Relaxed crystal structures

Hf3InO (Cmcm), relaxed in r2SCAN:
{"group": "Cmcm", "cell": {"a": 3.27, "b": 11.519, "c": 9.403}, "sites": [["Hf", "4c", 0, 0.0276, 0.25], ["Hf", "8f", 0, 0.3716, 0.0238], ["In", "4c", 0, 0.7519, 0.25], ["O", "4a", 0, 0, 0]]}

Zr3GaO (Cmcm), relaxed in r2SCAN:
{"group": "Cmcm", "cell": {"a": 3.482, "b": 11.176, "c": 8.711}, "sites": [["Zr", "4c", 0, 0.0546, 0.25], ["Zr", "8f", 0, 0.368, 0.0502], ["Ga", "4c", 0, 0.7471, 0.25], ["O", "4a", 0, 0, 0]]}

Hf3GaO (Cmcm), relaxed in r2SCAN:
{"group": "Cmcm", "cell": {"a": 3.384, "b": 11.164, "c": 8.593}, "sites": [["Hf", "4c", 0, 0.052, 0.25], ["Hf", "8f", 0, 0.3641, 0.0522], ["Ga", "4c", 0, 0.7432, 0.25], ["O", "4a", 0, 0, 0]]}

Hf3GaO (Cmcm), relaxed in PBEsol:
{"group": "Cmcm", "cell": {"a": 3.369, "b": 11.034, "c": 8.57}, "sites": [["Hf", "4c", 0, 0.0513, 0.25], ["Hf", "8f", 0, 0.3655, 0.0508], ["Ga", "4c", 0, 0.7449, 0.25], ["O", "4a", 0, 0, 0]]}
